Relaxed crystal structures

YThH4 (P4/mmm), relaxed in r2SCAN+rVV10:
{"group": "P4/mmm", "cell": {"a": 3.727, "c": 5.445}, "sites": [["Y", "1a", 0, 0, 0], ["Th", "1d", 0.5, 0.5, 0.5], ["H", "4i", 0, 0.5, 0.2369]]}

ThCoH4 (P21/m), relaxed in r2SCAN+rVV10:
{"group": "P2_1/m", "cell": {"a": 4.193, "b": 4.472, "c": 6.092, "beta": 104.23}, "sites": [["Th", "2e", 0.3267, 0.25, 0.7294], ["Co", "2e", 0.167, 0.25, 0.1945], ["H", "2a", 0, 0, 0], ["H", "2e", 0.5195, 0.25, 0.1405], ["H", "4f", 0.2078, 0.5108, 0.3822]]}

ThCoGa4 (Cmcm), relaxed in r2SCAN+rVV10:
{"group": "Cmcm", "cell": {"a": 4.122, "b": 15.529, "c": 6.538}, "sites": [["Th", "4c", 0, 0.1158, 0.25], ["Co", "4c", 0, 0.7735, 0.25], ["Ga", "4c", 0, 0.9221, 0.25], ["Ga", "4b", 0, 0.5, 0], ["Ga", "8f", 0, 0.3093, 0.0565]]}

YThBi4 (P4mm), relaxed in r2SCAN+rVV10:
{"group": "P4mm", "cell": {"a": 4.48, "c": 9.268}, "sites": [["Th", "1a", 0, 0, 0.28], ["Y", "1b", 0.5, 0.5, 0.7204], ["Bi", "2c", 0.5, 0, -0.0001], ["Bi", "1a", 0, 0, 0.6393], ["Bi", "1b", 0.5, 0.5, 0.3683]]}

CaThBi4 (Cmcm), relaxed in r2SCAN+rVV10:
{"group": "Cmcm", "cell": {"a": 4.608, "b": 35.849, "c": 4.514}, "sites": [["Ca", "4c", 0, 0.0493, 0.25], ["Th", "4c", 0, 0.3067, 0.25], ["Bi", "4c", 0, 0.4696, 0.25], ["Bi", "4c", 0, 0.6202, 0.25], ["Bi", "4c", 0, 0.8779, 0.25], ["Bi", "4c", 0, 0.214, 0.25]]}

NaThBi4 (Cmcm), relaxed in r2SCAN+rVV10:
{"group": "Cmcm", "cell": {"a": 4.587, "b": 35.608, "c": 4.548}, "sites": [["Na", "4c", 0, 0.0484, 0.25], ["Th", "4c", 0, 0.3064, 0.25], ["Bi", "4c", 0, 0.4715, 0.25], ["Bi", "4c", 0, 0.6208, 0.25], ["Bi", "4c", 0, 0.878, 0.25], ["Bi", "4c", 0, 0.2131, 0.25]]}

BaThBi4 (Cmcm), relaxed in r2SCAN+rVV10:
{"group": "Cmcm", "cell": {"a": 4.678, "b": 38.356, "c": 4.577}, "sites": [["Ba", "4c", 0, 0.0566, 0.25], ["Th", "4c", 0, 0.3028, 0.25], ["Bi", "4c", 0, 0.4742, 0.25], ["Bi", "4c", 0, 0.6302, 0.25], ["Bi", "4c", 0, 0.8688, 0.25], ["Bi", "4c", 0, 0.2164, 0.25]]}

BaThAu4 (P6/mmm), relaxed in r2SCAN+rVV10:
{"group": "P6/mmm", "cell": {"a": 4.771, "c": 7.781}, "sites": [["Th", "1a", 0, 0, 0], ["Ba", "1b", 0, 0, 0.5], ["Au", "4h", "1/3", "2/3", 0.2046]]}

CsThAu4 (P6/mmm), relaxed in r2SCAN+rVV10:
{"group": "P6/mmm", "cell": {"a": 4.77, "c": 8.602}, "sites": [["Th", "1a", 0, 0, 0], ["Cs", "1b", 0, 0, 0.5], ["Au", "4h", "1/3", "2/3", 0.1812]]}

NaThPb4 (P4/mmm), relaxed in r2SCAN+rVV10:
{"group": "P4/mmm", "cell": {"a": 4.77, "c": 14.94}, "sites": [["Th", "2g", 0, 0, 0.1647], ["Pb", "2h", 0.5, 0.5, 0.1751], ["Pb", "2f", 0, 0.5, 0], ["Pb", "4i", 0, 0.5, 0.3396], ["Na", "1b", 0, 0, 0.5], ["Na", "1d", 0.5, 0.5, 0.5]]}

ThTlPb4 (P4/mmm), relaxed in r2SCAN+rVV10:
{"group": "P4/mmm", "cell": {"a": 4.707, "c": 16.041}, "sites": [["Th", "2g", 0, 0, 0.1503], ["Pb", "2h", 0.5, 0.5, 0.1722], ["Pb", "2f", 0, 0.5, 0], ["Pb", "4i", 0, 0.5, 0.3287], ["Tl", "1b", 0, 0, 0.5], ["Tl", "1d", 0.5, 0.5, 0.5]]}

ThPb4Bi (Cmcm), relaxed in r2SCAN+rVV10:
{"group": "Cmcm", "cell": {"a": 4.666, "b": 33.789, "c": 4.683}, "sites": [["Th", "4c", 0, 0.3025, 0.25], ["Bi", "4c", 0, 0.2066, 0.25], ["Pb", "4c", 0, 0.0463, 0.25], ["Pb", "4c", 0, 0.4644, 0.25], ["Pb", "4c", 0, 0.6201, 0.25], ["Pb", "4c", 0, 0.8806, 0.25]]}

ThHgSn4 (P4/mmm), relaxed in r2SCAN+rVV10:
{"group": "P4/mmm", "cell": {"a": 4.607, "c": 14.945}, "sites": [["Th", "2g", 0, 0, 0.1578], ["Sn", "2h", 0.5, 0.5, 0.1754], ["Sn", "2f", 0, 0.5, 0], ["Sn", "4i", 0, 0.5, 0.3337], ["Hg", "1b", 0, 0, 0.5], ["Hg", "1d", 0.5, 0.5, 0.5]]}
